Relaxed point defects in In2Se2Te (Cc)

Each is one defect in a periodic cell, named by the atoms that it adds and removes. Nearby atoms may have rearranged, and its site needn't be the most stable one. Unless it was free, the lattice is the bulk crystal's, which may come from another functional.

Te in place of one In atom (In19Se20Te11, charge +1), loosely relaxed in r2SCAN+rVV10:
50
Lattice="9.6726 0 -6.6932 0 12.6184 0 8.5431 6.3092 6.8155" pbc="T T T"
Te 8.575 1.184 -5.394
In 12.186 3.061 -3.405
In 8.48 5.279 -3.39
In 8.526 9.463 -3.38
In 4.783 3.135 -3.294
In 12.238 11.465 -3.28
Te 7.56 12.007 -2.854
Se 7.299 3.09 -2.502
Se 14.393 7.321 -2.524
Se 7.114 7.403 -2.515
Se 11.013 9.24 -2.512
Se 10.821 13.574 -2.547
Se 14.685 15.601 -2.529
Te 11.002 5.3 -2.343
Te 3.655 5.353 -2.187
Te 14.724 11.672 -2.194
In 3.49 9.315 0.024
In 7.257 3.118 0.121
In 7.314 7.348 0.108
In 14.66 7.39 0.109
In 10.895 9.528 0.102
In 3.885 13.392 0.082
In 18.119 13.631 0.107
In 11.008 13.746 0.075
In 14.53 15.811 0.081
Se 2.804 3.026 0.716
Se 13.102 5.345 0.73
Se 6.042 9.561 0.725
Se 9.503 11.673 0.723
Se 5.856 5.272 0.816
Se 2.197 11.493 0.798
Se 16.335 11.766 0.846
Se 17.083 15.948 0.808
Se 9.813 15.997 0.804
Se 13.418 9.597 0.878
Te 2.378 7.086 1.139
Te 6.355 13.407 1.199
Te 13.432 13.628 1.298
Te 9.671 7.492 1.556
In 6.174 5.225 3.439
In 6.095 9.431 3.362
In 9.803 11.546 3.353
In 9.744 15.761 3.434
In 13.431 17.842 3.35
Se 8.69 9.155 3.97
Se 8.339 13.605 4.15
Se 12.29 15.622 4.205
Se 12.047 7.241 4.272
Te 8.641 5.37 4.588
Te 8.572 9.911 6.776

In in place of one Se atom (In21Se19Te10, charge +1), relaxed in r2SCAN+rVV10:
50
Lattice="9.6726 0 -6.6932 0 12.6184 0 8.5431 6.3092 6.8155" pbc="T T T"
In 10.16 11.557 -5.989
Se 8.423 9.421 -5.799
Te 8.415 1.163 -5.392
In 11.736 11.421 -3.585
In 12.215 2.977 -3.409
In 8.675 5.231 -3.35
In 4.841 3.247 -3.29
In 8.364 9.342 -3.102
Se 14.458 7.363 -2.554
Se 7.373 3.076 -2.542
Te 11.264 5.387 -2.541
Se 7.055 7.163 -2.535
Te 14.261 11.683 -2.511
Se 10.675 13.67 -2.485
Se 14.773 15.582 -2.523
Se 10.88 9.197 -2.411
Te 7.374 11.737 -2.295
Te 3.664 5.404 -2.08
In 3.802 10.091 -0.179
In 0.15 3.158 -0.075
In 3.921 12.976 -0.105
In 0.312 7.379 0.012
In 14.556 7.449 0.047
In 7.273 3.127 0.097
In 7.413 7.286 0.102
In 11.027 13.678 0.11
In 14.438 15.787 0.055
In 10.892 9.519 0.197
Se 2.63 2.68 0.672
Se 13.107 5.351 0.685
Se 6.341 9.601 0.68
Se 17.02 11.63 0.792
Se 9.486 11.658 0.84
Se 9.837 15.961 0.814
Se 5.936 5.272 0.941
Se 13.467 9.702 0.861
Te 2.746 7.847 1.11
Te 9.902 7.179 1.188
Te 13.512 13.502 1.201
Te 6.233 13.563 1.297
In 6.044 9.562 3.272
In 13.483 17.911 3.279
In 9.893 15.747 3.433
In 9.814 11.624 3.451
In 6.217 5.245 3.554
Se 12.092 7.341 4.141
Se 8.549 9.396 4.123
Se 12.42 15.637 4.077
Se 8.379 13.734 4.234
Te 8.827 5.456 4.621

In in place of one Se atom (In21Se19Te10, charge +3), loosely relaxed in r2SCAN+rVV10:
50
Lattice="9.6726 0 -6.6932 0 12.6184 0 8.5431 6.3092 6.8155" pbc="T T T"
Te 8.748 0.998 -5.53
In 4.861 3.069 -3.356
In 12.143 3.388 -3.272
In 8.45 5.286 -3.295
In 8.441 9.475 -3.276
In 12.174 11.634 -3.316
Se 7.354 2.983 -2.56
Se 6.932 7.357 -2.647
Se 10.983 9.391 -2.572
Se 10.763 13.741 -2.621
Se 14.364 7.332 -2.472
Se 14.687 15.66 -2.414
Te 3.721 5.406 -2.332
Te 7.369 11.775 -2.263
Te 14.627 11.694 -2.119
Te 10.871 5.579 -1.988
In 4.038 13.068 -0.164
In 0.193 3.221 -0.015
In 7.183 7.247 -0.034
In 3.645 9.307 -0.028
In 11.006 13.571 0.002
In 7.224 2.98 0.071
In 14.804 7.397 0.137
In 10.9 9.389 0.058
In 18.101 13.688 0.161
In 14.53 15.777 0.178
In 2.83 4.548 0.299
Te 9.86 6.859 0.709
Se 2.21 11.444 0.703
Se 13.21 5.358 0.814
Se 6.155 9.507 0.786
Se 13.421 9.57 0.848
Se 9.472 11.505 0.762
Se 9.753 15.758 0.801
Se 5.751 5.126 0.854
Se 16.775 11.536 0.884
Se 17.075 15.974 0.896
Te 13.47 13.47 1.175
Te 2.362 7.222 1.325
Te 6.021 13.589 1.516
In 6.043 9.469 3.449
In 9.699 11.574 3.37
In 9.718 15.803 3.439
In 13.466 17.809 3.407
In 6.15 5.253 3.53
Se 8.597 9.342 4.134
Se 11.966 7.286 4.203
Se 8.34 13.683 4.218
Se 12.256 15.57 4.158
Te 8.739 5.596 4.262

In in place of one Se atom (In21Se19Te10, charge +5), relaxed in r2SCAN+rVV10:
50
Lattice="9.6726 0 -6.6932 0 12.6184 0 8.5431 6.3092 6.8155" pbc="T T T"
In 9.771 7.281 -6.576
In 10.195 11.645 -6.195
Se 8.531 9.537 -5.697
Te 8.443 1.137 -5.357
In 11.886 11.744 -3.756
In 4.871 3.338 -3.329
In 8.533 5.248 -3.294
In 12.129 3.236 -3.153
In 8.46 9.484 -2.969
Se 7.336 3.031 -2.454
Se 7.062 7.31 -2.513
Se 14.39 7.497 -2.524
Se 11.052 9.531 -2.505
Se 10.686 13.777 -2.495
Se 14.704 15.737 -2.466
Te 11.059 5.601 -2.294
Te 7.335 11.96 -2.265
Te 3.665 5.394 -1.94
In 3.962 8.307 -0.463
In 3.611 13.79 -0.118
In 7.611 7.08 0.086
In 14.552 7.398 0.095
In 10.962 9.576 0.146
In 11.092 13.673 0.123
In 7.246 2.905 0.203
In 14.534 15.81 0.167
Se 6.225 9.25 0.602
Te 6.116 12.807 0.725
Se 13.117 5.302 0.803
Se 13.519 9.695 0.845
Se 2.518 3.276 0.87
Se 16.729 11.588 0.881
Se 9.546 11.67 0.912
Te 13.675 13.348 0.922
Se 9.745 15.856 0.87
Se 6.016 5.119 0.951
Te 10.113 7.163 1.102
Te 2.453 7.095 1.488
In 6.097 9.552 3.223
In 13.358 17.99 3.447
In 9.825 11.689 3.531
Te 4.982 12.151 3.544
In 9.774 15.743 3.502
In 6.16 5.366 3.571
Se 12.341 15.618 3.921
Se 11.905 7.487 4.115
Se 8.57 9.428 4.149
Se 8.303 13.729 4.319
Te 8.826 5.575 4.478
In 8.532 9.563 6.782

In in place of one Se atom (In21Se19Te10, charge -1), relaxed in r2SCAN+rVV10:
50
Lattice="9.6726 0 -6.6932 0 12.6184 0 8.5431 6.3092 6.8155" pbc="T T T"
In 9.647 7.326 -6.673
Se 8.618 9.631 -5.927
Te 8.634 1.031 -5.69
In 12.239 3.53 -3.511
In 4.961 11.439 -3.385
In 8.537 5.279 -3.346
In 8.478 9.431 -3.305
In 12.132 11.709 -3.341
Se 10.788 13.858 -2.67
Se 7.33 3.032 -2.588
Se 7.019 7.324 -2.58
Se 11.031 9.399 -2.6
Se 14.32 7.285 -2.543
Se 14.707 15.67 -2.503
Te 7.394 11.653 -2.193
Te 14.58 11.694 -2.153
Te 3.612 5.154 -2.057
Te 10.879 5.42 -1.989
In 11.038 13.785 -0.065
In 7.365 7.337 0.034
In 3.529 9.408 0.005
In 10.943 9.46 0.03
In 3.838 13.774 -0.026
In 7.297 3.082 0.06
In 14.69 7.363 0.087
In 14.643 15.76 0.095
In 2.62 3.612 0.365
Se 6.055 9.527 0.732
Se 2.305 11.631 0.725
Se 5.934 5.241 0.844
Se 13.24 5.257 0.806
Se 13.461 9.595 0.839
Se 9.642 11.645 0.765
Se 9.809 15.951 0.828
Se 16.569 11.708 0.883
Te 6.35 13.375 1.075
Te 2.451 7.148 1.173
Te 13.431 13.572 1.213
Te 9.798 7.306 1.254
In 5.923 9.476 3.348
In 9.708 11.533 3.395
In 9.687 15.754 3.445
In 6.23 5.265 3.487
In 13.352 9.302 3.451
Se 8.433 9.344 4.047
Se 12.019 7.154 4.107
Se 8.29 13.62 4.191
Se 12.219 15.532 4.196
Te 8.701 5.406 4.594
In 8.475 9.698 6.708

In in place of one Se atom (In21Se19Te10, charge -3), relaxed in r2SCAN+rVV10:
50
Lattice="9.6726 0 -6.6932 0 12.6184 0 8.5431 6.3092 6.8155" pbc="T T T"
In 9.633 7.31 -6.657
Se 8.587 9.615 -5.938
Te 8.75 1.022 -5.73
In 12 3.015 -3.914
In 8.535 5.289 -3.347
In 8.416 9.479 -3.324
In 12.041 11.537 -3.336
Se 7.269 3.071 -2.574
Se 10.565 13.549 -2.568
Se 14.559 15.708 -2.607
Se 7.068 7.342 -2.518
Se 14.335 7.313 -2.505
Se 10.945 9.246 -2.549
Te 10.976 5.144 -2.216
Te 7.262 11.647 -2.176
Te 14.5 11.694 -2.159
In 3.574 9.361 0.036
In 11.002 13.721 -0.029
In 14.62 15.785 -0.022
In 7.271 3.078 0.068
In 0.393 3.414 0.149
In 14.774 7.328 0.124
In 7.575 7.411 0.089
In 11.017 9.481 0.072
In 3.201 4.295 0.202
In 3.555 1.403 0.333
Se 9.541 11.6 0.711
Se 13.233 5.275 0.793
Se 6.055 5.36 0.795
Se 6.105 9.52 0.801
Se 13.556 9.568 0.846
Se 2.286 11.495 0.754
Se 9.812 15.948 0.803
Se 16.638 11.641 0.883
Te 6.286 13.41 1.079
Te 13.455 13.607 1.154
Te 2.41 7.181 1.284
Te 9.974 7.321 1.363
In 9.608 11.502 3.336
In 5.98 9.488 3.427
In 9.637 15.75 3.428
In 13.365 17.818 3.439
In 6.144 5.244 3.455
In 13.289 9.281 3.457
Se 8.45 9.384 4.242
Te 12.223 11.746 4.187
Se 8.257 13.618 4.206
Se 12.161 15.552 4.204
Se 11.978 7.226 4.315
Te 8.621 5.385 4.584

In in place of one Se atom (In21Se19Te10, charge +2, atomic moments summing to 0.6 μB), relaxed in r2SCAN+rVV10:
50
Lattice="9.6726 0 -6.6932 0 12.6184 0 8.5431 6.3092 6.8155" pbc="T T T"
In 9.536 7.431 -6.583
Se 8.529 9.736 -5.787
Te 8.694 1.019 -5.709
In 12.301 3.231 -3.478
In 12.197 11.594 -3.442
In 4.804 2.968 -3.295
In 8.47 5.215 -3.329
In 8.342 9.435 -3.161
Se 10.794 13.735 -2.762
Se 7.325 2.955 -2.547
Se 6.996 7.272 -2.5
Se 14.334 7.347 -2.526
Se 10.893 9.454 -2.523
Se 14.759 15.702 -2.453
Te 7.075 11.767 -2.271
Te 10.967 5.345 -2.236
Te 3.634 5.237 -2.121
Te 14.574 11.678 -2.12
In 4.762 12.538 -0.359
In 3.593 9.07 -0.129
In 11.042 13.759 -0.102
In 7.288 3.08 0.087
In 7.423 7.288 0.103
In 14.702 7.449 0.095
In 10.905 9.52 0.113
In 14.58 15.847 0.136
In 2.607 4.331 0.47
Se 13.116 5.365 0.646
Se 2.528 11.411 0.583
Se 6.066 9.464 0.731
Se 9.546 11.703 0.755
Se 9.828 15.962 0.75
Se 5.917 5.25 0.875
Se 13.439 9.636 0.921
Se 16.547 11.69 0.883
Te 13.479 13.55 1.132
Te 9.89 7.246 1.242
Te 2.319 7.127 1.393
Te 6.134 13.725 1.605
In 13.214 17.765 3.217
In 5.986 9.496 3.371
In 9.683 11.614 3.381
In 9.67 15.807 3.393
In 6.236 5.331 3.514
Se 12.212 15.452 4.035
Se 8.526 9.372 4.063
Se 8.323 13.684 4.287
Se 11.971 7.205 4.363
Te 8.696 5.402 4.652
In 8.454 9.692 6.699

In in place of one Se atom (In21Se19Te10, charge +4, atomic moments summing to 0.6 μB), loosely relaxed in r2SCAN+rVV10:
50
Lattice="9.6726 0 -6.6932 0 12.6184 0 8.5431 6.3092 6.8155" pbc="T T T"
In 10.189 11.574 -6.117
Se 8.501 9.458 -5.768
Te 8.427 1.103 -5.362
In 11.856 11.639 -3.703
In 8.54 5.243 -3.344
In 4.922 11.662 -3.329
In 12.119 3.197 -3.174
In 8.447 9.414 -3.063
Te 14.481 11.929 -2.754
Se 7.348 3.042 -2.51
Se 7.05 7.268 -2.52
Se 14.398 7.401 -2.527
Se 11.014 9.415 -2.5
Se 10.668 13.747 -2.5
Se 14.7 15.682 -2.487
Te 11.051 5.561 -2.307
Te 7.426 11.824 -2.254
Te 3.662 5.382 -2.008
In 3.968 8.393 -0.443
In 3.859 1.454 -0.149
In 0.115 7.249 0.032
In 7.32 3.069 0.146
In 7.591 7.216 0.089
In 14.541 7.365 0.088
In 10.947 9.564 0.127
In 11.054 13.669 0.108
In 14.494 15.805 0.139
Se 6.195 9.392 0.606
Se 13.1 5.297 0.839
Se 13.52 9.688 0.791
Se 16.727 11.588 0.829
Se 9.831 15.926 0.843
Se 2.437 3.316 0.86
Se 9.517 11.656 0.873
Se 6.038 5.227 0.951
Te 6.186 13.247 1
Te 13.613 13.386 1.014
Te 10.066 7.198 1.156
Te 2.453 7.144 1.447
In 6.024 9.528 3.248
In 13.427 9.647 3.427
In 9.809 11.636 3.484
In 9.792 15.735 3.468
In 6.199 5.308 3.577
Se 12.353 15.62 3.93
Se 11.975 7.469 4.134
Se 8.539 9.389 4.111
Se 8.31 13.703 4.243
Te 8.845 5.53 4.538
In 8.479 9.514 6.732

In in place of one Se atom (In21Se19Te10, charge -2, atomic moments summing to 0.6 μB), relaxed in r2SCAN+rVV10:
50
Lattice="9.6726 0 -6.6932 0 12.6184 0 8.5431 6.3092 6.8155" pbc="T T T"
In 9.643 7.343 -6.653
Se 8.595 9.644 -5.923
Te 8.774 1.059 -5.713
In 11.969 2.913 -3.879
In 8.552 5.277 -3.334
In 8.415 9.474 -3.308
In 12.066 11.531 -3.307
Se 7.282 3.057 -2.581
Se 10.953 9.23 -2.575
Se 14.536 15.672 -2.578
Se 7.074 7.32 -2.516
Se 14.337 7.304 -2.5
Se 10.548 13.508 -2.531
Te 11.028 5.123 -2.282
Te 7.265 11.643 -2.155
Te 14.529 11.684 -2.147
In 3.036 4.227 0.021
In 3.582 9.427 0.022
In 11.017 13.697 0.002
In 14.611 15.807 0.008
In 7.309 3.078 0.059
In 0.258 3.481 0.13
In 7.474 7.355 0.097
In 14.796 7.357 0.117
In 10.984 9.413 0.057
In 3.73 14.06 0.352
Se 9.562 11.566 0.718
Se 5.957 5.276 0.793
Se 13.25 5.319 0.811
Se 6.111 9.517 0.8
Se 13.521 9.566 0.84
Se 2.347 11.619 0.767
Se 9.842 15.948 0.793
Se 16.61 11.688 0.892
Te 6.349 13.41 1.123
Te 2.475 7.152 1.193
Te 13.468 13.616 1.183
Te 9.891 7.272 1.34
In 9.613 11.518 3.336
In 13.304 9.296 3.45
In 5.985 9.472 3.427
In 9.639 15.768 3.419
In 6.114 5.209 3.458
In 13.373 17.859 3.455
Se 8.466 9.387 4.239
Te 12.238 11.767 4.196
Se 8.267 13.634 4.211
Se 12.165 15.596 4.197
Se 11.985 7.265 4.362
Te 8.598 5.394 4.568

In in place of one Te atom (In21Se20Te9, charge +1), relaxed in r2SCAN+rVV10:
50
Lattice="9.6726 0 -6.6932 0 12.6184 0 8.5431 6.3092 6.8155" pbc="T T T"
In 9.678 7.199 -6.614
Te 8.599 0.808 -5.601
In 11.823 7.507 -4.8
In 8.332 9.509 -3.454
In 12.175 3.16 -3.418
In 8.473 5.254 -3.431
In 12.211 11.696 -3.375
In 4.836 11.463 -3.302
Se 10.924 9.419 -2.725
Se 7.414 3.009 -2.565
Te 11.138 5.632 -2.605
Se 7.078 7.327 -2.598
Se 10.714 13.743 -2.576
Se 14.643 15.659 -2.559
Se 14.447 7.33 -2.528
Se 3.672 9.248 -2.381
Te 3.764 5.386 -2.342
Te 7.313 11.694 -2.198
Te 14.626 11.689 -2.14
In 7.374 7.362 0.041
In 10.946 9.339 0.041
In 3.727 13.678 -0.018
In 7.247 3.172 0.072
In 14.649 7.274 0.138
In 18.148 9.4 0.11
In 11 13.63 0.071
In 14.483 15.763 0.076
In 3.706 9.354 0.327
Se 2.498 3.343 0.662
Se 9.548 11.509 0.719
Se 2.248 11.606 0.722
Se 5.827 5.333 0.77
Se 13.471 9.54 0.799
Se 6.297 9.651 0.792
Se 16.606 11.447 0.798
Se 9.791 15.85 0.838
Se 17.02 15.889 0.752
Se 13.096 5.262 0.856
Te 9.845 7.115 1.142
Te 6.154 13.567 1.207
Te 13.438 13.554 1.268
In 6.213 5.251 3.385
In 13.407 9.41 3.447
In 6.132 9.498 3.409
In 9.815 11.51 3.378
In 9.733 15.685 3.507
Se 11.976 7.306 4.184
Se 8.638 9.284 4.17
Se 8.342 13.55 4.214
Te 8.676 5.369 4.515

In in place of one Te atom (In21Se20Te9, charge +3), relaxed in r2SCAN+rVV10:
50
Lattice="9.6726 0 -6.6932 0 12.6184 0 8.5431 6.3092 6.8155" pbc="T T T"
In 10 7.38 -6.41
Se 8.608 9.625 -5.911
Te 8.503 0.839 -5.768
In 11.722 7.268 -4.035
In 12.278 11.634 -3.463
In 12.065 3.067 -3.322
In 8.359 5.168 -3.345
In 8.214 9.465 -3.326
Se 14.298 7.283 -2.758
Se 7.335 2.865 -2.666
Se 10.82 9.489 -2.576
Se 10.679 13.565 -2.612
Se 14.592 15.547 -2.605
Se 6.983 7.265 -2.532
Te 3.759 5.44 -2.321
Te 10.877 5.311 -2.122
Te 7.005 11.689 -2.135
Te 14.629 11.667 -2.105
In 4.743 10.561 -0.467
In 3.568 1.245 -0.058
In 7.261 2.944 -0.005
In 14.548 7.369 -0.041
In 14.644 15.646 0.031
In 7.442 7.058 0.059
In 18.108 9.498 0.145
In 11.046 13.564 0.053
In 10.873 9.397 0.155
Se 13.181 5.219 0.563
Se 2.45 11.492 0.584
Se 5.829 5.098 0.689
Se 2.418 3.461 0.77
Se 13.436 9.605 0.758
Se 9.495 11.562 0.805
Se 9.757 15.749 0.818
Se 6.543 9.355 0.919
Se 16.825 11.689 0.867
Te 9.935 7.05 1.157
Te 5.987 13.442 1.19
Te 13.484 13.519 1.272
In 13.22 18.003 3.143
In 6.151 5.107 3.295
In 13.347 9.475 3.409
In 6.102 9.492 3.46
In 9.795 11.535 3.459
In 9.737 15.765 3.497
Se 11.831 7.429 4.114
Se 12.325 15.731 4.124
Se 8.611 9.303 4.226
Te 8.545 5.368 4.541
Se 8.496 13.627 4.475

In in place of one Te atom (In21Se20Te9, charge -1), relaxed in r2SCAN+rVV10:
50
Lattice="9.6726 0 -6.6932 0 12.6184 0 8.5431 6.3092 6.8155" pbc="T T T"
Te 8.616 0.868 -5.556
In 8.448 5.254 -3.435
In 8.419 9.487 -3.448
In 12.209 11.626 -3.4
In 12.064 3.157 -3.327
Se 10.982 9.362 -2.69
Se 7.27 3.033 -2.603
Se 7.061 7.35 -2.605
Se 10.699 13.652 -2.568
Se 14.595 15.707 -2.557
Se 14.43 7.398 -2.481
Te 3.651 5.493 -2.285
Te 7.332 11.696 -2.262
Te 10.901 5.384 -2.203
Te 14.629 11.687 -2.155
In 7.242 3.185 0.028
In 0.441 7.194 0.041
In 7.376 7.452 0.031
In 10.923 9.422 -0.019
In 3.694 13.679 -0.002
In 18.131 9.454 0.116
In 11.019 13.682 0.06
In 14.623 15.835 0.089
In 14.693 7.413 0.164
In 3.466 9.143 0.175
Se 2.47 3.338 0.732
Se 6.231 9.681 0.727
Se 9.543 11.585 0.718
Se 2.219 11.661 0.718
Se 13.174 5.341 0.788
Se 5.867 5.369 0.757
Se 13.422 9.642 0.833
Se 16.701 11.541 0.791
Se 17.151 15.822 0.777
Se 9.788 15.908 0.777
Te 13.509 13.578 1.142
Te 9.852 7.211 1.152
Te 6.135 13.605 1.193
In 2.82 6.646 1.804
In 6.117 9.532 3.316
In 6.153 5.299 3.391
In 9.732 11.601 3.366
In 9.704 15.723 3.425
In 13.386 17.87 3.438
In 13.28 9.522 3.471
Se 8.282 13.63 4.148
Se 11.936 7.367 4.183
Se 8.617 9.342 4.163
Se 12.196 15.698 4.216
Te 8.625 5.389 4.486

In in place of one Te atom (In21Se20Te9, charge -3), loosely relaxed in r2SCAN+rVV10:
50
Lattice="9.6726 0 -6.6932 0 12.6184 0 8.5431 6.3092 6.8155" pbc="T T T"
Te 8.583 0.865 -5.613
In 8.5 5.202 -3.431
In 8.394 9.492 -3.427
In 12.19 11.524 -3.382
In 12.039 3.06 -3.274
Se 7.221 3.063 -2.659
Se 14.406 7.349 -2.67
Se 7.083 7.307 -2.642
Se 10.927 9.311 -2.621
Se 10.681 13.554 -2.51
Se 14.573 15.684 -2.516
Te 7.316 11.713 -2.276
Te 14.681 11.654 -2.28
Te 10.946 5.332 -2.196
Te 3.362 5.829 -1.577
In 7.336 3.059 -0.068
In 7.417 7.369 -0.015
In 14.664 7.435 0.018
In 3.702 13.532 0.001
In 0.441 7.359 0.133
In 3.5 8.969 0.128
In 10.936 9.446 0.053
In 18.149 9.433 0.097
In 11.037 13.627 0.117
In 14.529 15.842 0.142
Se 6.27 9.606 0.636
Se 6.002 5.232 0.698
Se 2.225 11.521 0.741
Se 2.474 3.158 0.799
Se 13.159 5.364 0.808
Se 13.405 9.564 0.802
Se 16.794 11.557 0.788
Se 9.833 15.862 0.812
Se 17.045 15.909 0.802
Se 9.569 11.597 0.912
Te 13.571 13.435 1.06
Te 9.853 7.207 1.172
Te 6.166 13.565 1.194
In 2.85 6.458 1.533
In 6.148 9.468 3.227
In 6.163 5.243 3.343
In 13.076 9.972 3.536
In 9.696 15.739 3.473
In 13.323 17.934 3.474
In 9.762 11.756 3.582
Se 8.649 9.405 4.148
Se 12.005 7.448 4.231
Se 8.171 13.745 4.238
Se 12.21 15.678 4.162
Te 8.621 5.42 4.489

In in place of one Te atom (In21Se20Te9, charge +2, atomic moments summing to 0.6 μB), relaxed in r2SCAN+rVV10:
50
Lattice="9.6726 0 -6.6932 0 12.6184 0 8.5431 6.3092 6.8155" pbc="T T T"
Te 8.644 0.829 -5.666
In 11.924 7.265 -4.267
In 8.37 5.179 -3.391
In 12.238 11.597 -3.43
In 12.062 3.101 -3.304
In 8.205 9.454 -3.345
Se 7.302 2.898 -2.638
Se 14.402 7.266 -2.581
Se 10.81 9.447 -2.609
Se 10.686 13.581 -2.602
Se 14.585 15.572 -2.578
Se 6.97 7.255 -2.538
Te 3.693 5.45 -2.287
Te 10.876 5.364 -2.197
Te 6.981 11.671 -2.121
Te 14.614 11.658 -2.12
In 4.722 10.547 -0.443
In 3.566 1.255 -0.039
In 7.26 2.964 0.014
In 7.45 7.071 0.044
In 0.301 7.35 0.112
In 14.685 7.352 0.084
In 10.913 9.382 0.095
In 11.029 13.569 0.052
In 14.598 15.696 0.056
In 18.123 9.511 0.166
Se 13.157 5.275 0.588
Se 2.447 11.506 0.604
Se 5.85 5.12 0.745
Se 2.44 3.482 0.784
Se 13.465 9.586 0.786
Se 9.508 11.532 0.763
Se 16.744 11.637 0.828
Se 9.771 15.778 0.787
Se 17.082 15.938 0.89
Se 6.51 9.339 0.956
Te 9.928 7.078 1.166
Te 5.985 13.456 1.199
Te 13.467 13.535 1.259
In 13.186 17.983 3.167
In 6.187 5.134 3.359
In 13.317 9.503 3.431
In 9.755 11.544 3.413
In 6.112 9.45 3.515
In 9.713 15.708 3.458
Se 11.825 7.432 4.137
Se 12.297 15.709 4.14
Se 8.626 9.299 4.242
Se 8.342 13.602 4.257
Te 8.605 5.324 4.562
